Relaxed structures: Ti4GaAlN2

One point defect at a time was put into Ti4GaAlN2: Al vacancy; Ti vacancy (site 2 of 2); Al-on-Ti antisite (site 2 of 2). The perfect cell has 32 atoms. Its lattice was held, and the atoms relaxed.

Ti4GaAlN2 (P-6m2), relaxed in r2SCAN+SOC:
{"group": "P-6m2", "cell": {"a": 2.988, "c": 13.427}, "sites": [["Al", "1d", "1/3", "2/3", 0.5], ["Ga", "1a", 0, 0, 0], ["N", "2i", "2/3", "1/3", 0.2469], ["Ti", "2g", 0, 0, 0.3336], ["Ti", "2h", "1/3", "2/3", 0.1612]]}

A neutral Al vacancy in Ti4GaAlN2 (P-6m2), 32-atom cell, relaxed in r2SCAN:
{"group": "P-6m2", "cell": {"a": 5.976, "c": 13.427}, "sites": [["Al", "3k", 0.0012, 0.5006, 0.5], ["Ga", "1c", "1/3", "2/3", 0], ["Ga", "3j", 0.333, 0.1665, 0], ["N", "2i", "2/3", "1/3", 0.2507], ["N", "6n", 0.1671, 0.3342, 0.2479], ["Ti", "2g", 0, 0, 0.1624], ["Ti", "2h", "1/3", "2/3", 0.334], ["Ti", "6n", 0.0001, 0.5, 0.1623], ["Ti", "6n", 0.3299, 0.1649, 0.3346]]}

A neutral Al vacancy in Ti4GaAlN2 (P-6m2), 32-atom cell, relaxed in PBEsol:
{"group": "P-6m2", "cell": {"a": 5.942, "c": 13.356}, "sites": [["Al", "3k", 0.0025, 0.5012, 0.5], ["Ga", "1c", "1/3", "2/3", 0], ["Ga", "3j", 0.3324, 0.1662, 0], ["N", "2i", "2/3", "1/3", 0.2504], ["N", "6n", 0.167, 0.334, 0.2482], ["Ti", "2g", 0, 0, 0.163], ["Ti", "2h", "1/3", "2/3", 0.3335], ["Ti", "6n", 0, 0.5, 0.1628], ["Ti", "6n", 0.3315, 0.1658, 0.3341]]}

A neutral Al vacancy in Ti4GaAlN2 (P-6m2), 32-atom cell, relaxed in r2SCAN+SOC:
{"group": "P-6m2", "cell": {"a": 5.976, "c": 13.427}, "sites": [["Al", "3k", 0.1661, 0.3322, 0.5], ["Ga", "1a", 0, 0, 0], ["Ga", "3j", 0.5002, 0.0003, 0], ["N", "2h", "1/3", "2/3", 0.2506], ["N", "6n", 0.3324, 0.1662, 0.2479], ["Ti", "2g", 0, 0, 0.334], ["Ti", "2i", "2/3", "1/3", 0.1623], ["Ti", "6n", 0.1666, 0.3333, 0.1623], ["Ti", "6n", 0.5017, 0.0035, 0.3346]]}

A neutral Ti vacancy (site 2 of 2) in Ti4GaAlN2 (P-6m2), 32-atom cell, relaxed in r2SCAN:
{"group": "P3m1", "cell": {"a": 5.976, "c": 13.427}, "sites": [["Al", "1a", 0, 0, 0.4977], ["Al", "3d", 0.5022, 0.0045, 0.4988], ["Ga", "1b", "1/3", "2/3", 0.0015], ["Ga", "3d", 0.324, 0.162, 0.0031], ["N", "1c", "2/3", "1/3", 0.2435], ["N", "1c", "2/3", "1/3", 0.7524], ["N", "3d", 0.1671, 0.3342, 0.7533], ["N", "3d", 0.1731, 0.3462, 0.2495], ["Ti", "1a", 0, 0, 0.8378], ["Ti", "1b", "1/3", "2/3", 0.3374], ["Ti", "1b", "1/3", "2/3", 0.6649], ["Ti", "3d", 0.0043, 0.5021, 0.1635], ["Ti", "3d", 0.3267, 0.1634, 0.328], ["Ti", "3d", 0.3336, 0.1668, 0.6661], ["Ti", "3d", 0.5003, 0.0007, 0.8388]]}

A neutral Ti vacancy (site 2 of 2) in Ti4GaAlN2 (P-6m2), 32-atom cell, relaxed in PBEsol:
{"group": "P3m1", "cell": {"a": 5.942, "c": 13.356}, "sites": [["Al", "1a", 0, 0, 0.4977], ["Al", "3d", 0.502, 0.004, 0.4988], ["Ga", "1b", "1/3", "2/3", 0.0017], ["Ga", "3d", 0.3251, 0.1625, 0.0032], ["N", "1c", "2/3", "1/3", 0.2441], ["N", "1c", "2/3", "1/3", 0.7524], ["N", "3d", 0.1671, 0.3342, 0.753], ["N", "3d", 0.1722, 0.3444, 0.2491], ["Ti", "1a", 0, 0, 0.8374], ["Ti", "1b", "1/3", "2/3", 0.3367], ["Ti", "1b", "1/3", "2/3", 0.6656], ["Ti", "3d", 0.0043, 0.5021, 0.1641], ["Ti", "3d", 0.3274, 0.1637, 0.3276], ["Ti", "3d", 0.3336, 0.1668, 0.6667], ["Ti", "3d", 0.5002, 0.0003, 0.8384]]}

A neutral Ti vacancy (site 2 of 2) in Ti4GaAlN2 (P-6m2), 32-atom cell, relaxed in r2SCAN+SOC:
{"group": "P3m1", "cell": {"a": 5.976, "c": 13.427}, "sites": [["Al", "1a", 0, 0, 0.4977], ["Al", "3d", 0.5023, 0.0045, 0.4988], ["Ga", "1b", "1/3", "2/3", 0.0015], ["Ga", "3d", 0.324, 0.162, 0.0031], ["N", "1c", "2/3", "1/3", 0.2435], ["N", "1c", "2/3", "1/3", 0.7524], ["N", "3d", 0.1671, 0.3342, 0.7533], ["N", "3d", 0.1731, 0.3463, 0.2495], ["Ti", "1a", 0, 0, 0.8378], ["Ti", "1b", "1/3", "2/3", 0.3374], ["Ti", "1b", "1/3", "2/3", 0.6649], ["Ti", "3d", 0.0042, 0.5021, 0.1635], ["Ti", "3d", 0.3267, 0.1634, 0.3279], ["Ti", "3d", 0.3336, 0.1668, 0.6661], ["Ti", "3d", 0.5003, 0.0006, 0.8388]]}

A neutral Al-on-Ti antisite (site 2 of 2) in Ti4GaAlN2 (P-6m2), 32-atom cell, relaxed in r2SCAN:
{"group": "P3m1", "cell": {"a": 5.976, "c": 13.427}, "sites": [["Al", "1a", 0, 0, 0.1611], ["Al", "1a", 0, 0, 0.4998], ["Al", "3d", 0.001, 0.5005, 0.4997], ["Ga", "1b", "1/3", "2/3", 0.0013], ["Ga", "3d", 0.3304, 0.1652, 0.0002], ["N", "1c", "2/3", "1/3", 0.2464], ["N", "1c", "2/3", "1/3", 0.7531], ["N", "3d", 0.1632, 0.3264, 0.2442], ["N", "3d", 0.1669, 0.3338, 0.7538], ["Ti", "1a", 0, 0, 0.8385], ["Ti", "1b", "1/3", "2/3", 0.3326], ["Ti", "1b", "1/3", "2/3", 0.6666], ["Ti", "3d", 0.0001, 0.5, 0.84], ["Ti", "3d", 0.3337, 0.1669, 0.6666], ["Ti", "3d", 0.3348, 0.1674, 0.3335], ["Ti", "3d", 0.5001, 0.0002, 0.1622]]}

A neutral Al-on-Ti antisite (site 2 of 2) in Ti4GaAlN2 (P-6m2), 32-atom cell, relaxed in PBEsol:
{"group": "P3m1", "cell": {"a": 5.942, "c": 13.356}, "sites": [["Al", "1a", 0, 0, 0.16], ["Al", "1a", 0, 0, 0.4998], ["Al", "3d", 0.0009, 0.5005, 0.4997], ["Ga", "1b", "1/3", "2/3", 0.0013], ["Ga", "3d", 0.3328, 0.1664, 0.9999], ["N", "1c", "2/3", "1/3", 0.2469], ["N", "1c", "2/3", "1/3", 0.753], ["N", "3d", 0.1637, 0.3275, 0.2451], ["N", "3d", 0.1669, 0.3338, 0.7535], ["Ti", "1a", 0, 0, 0.8381], ["Ti", "1b", "1/3", "2/3", 0.3321], ["Ti", "1b", "1/3", "2/3", 0.6671], ["Ti", "3d", 0.0002, 0.5001, 0.8394], ["Ti", "3d", 0.3336, 0.1668, 0.6671], ["Ti", "3d", 0.3346, 0.1673, 0.333], ["Ti", "3d", 0.5001, 0.0002, 0.1629]]}

A neutral Al-on-Ti antisite (site 2 of 2) in Ti4GaAlN2 (P-6m2), 32-atom cell, relaxed in r2SCAN+SOC:
{"group": "P3m1", "cell": {"a": 5.976, "c": 13.427}, "sites": [["Al", "1a", 0, 0, 0.1611], ["Al", "1a", 0, 0, 0.4998], ["Al", "3d", 0.001, 0.5005, 0.4997], ["Ga", "1b", "1/3", "2/3", 0.0013], ["Ga", "3d", 0.3303, 0.1651, 0.0002], ["N", "1c", "2/3", "1/3", 0.2464], ["N", "1c", "2/3", "1/3", 0.7531], ["N", "3d", 0.1632, 0.3264, 0.2442], ["N", "3d", 0.1669, 0.3338, 0.7538], ["Ti", "1a", 0, 0, 0.8385], ["Ti", "1b", "1/3", "2/3", 0.3326], ["Ti", "1b", "1/3", "2/3", 0.6667], ["Ti", "3d", 0.0001, 0.5, 0.84], ["Ti", "3d", 0.3337, 0.1668, 0.6666], ["Ti", "3d", 0.3348, 0.1674, 0.3335], ["Ti", "3d", 0.5001, 0.0002, 0.1622]]}
